Relaxed structures: GaN/AlN on Al0.625Ga0.375N(0001)

Each layer is strained to the substrate's lattice, and an alloy is one quasirandom cell.

A superlattice of the two layers (Al6Ga6N12), relaxed in r2SCAN:
24
Lattice="3.132 0 0 -1.566 2.7124 0 0 0 30.4965" pbc="T T T"
N 1.566 0.904 0.645
Ga 0 1.808 1.308
N 0 1.808 3.262
Ga 1.566 0.904 3.914
N 1.566 0.904 5.87
Ga 0 1.808 6.521
N 0 1.808 8.478
Ga 1.566 0.904 9.131
N 1.566 0.904 11.088
Ga 0 1.808 11.741
N 0 1.808 13.697
Ga 1.566 0.904 14.353
N 1.566 0.904 16.316
Al 0 1.808 16.89
N 0 1.808 18.778
Al 1.566 0.904 19.363
N 1.566 0.904 21.251
Al 0 1.808 21.837
N 0 1.808 23.725
Al 1.566 0.904 24.311
N 1.566 0.904 26.199
Al 0 1.808 26.785
N 0 1.808 28.673
Al 1.566 0.904 29.255
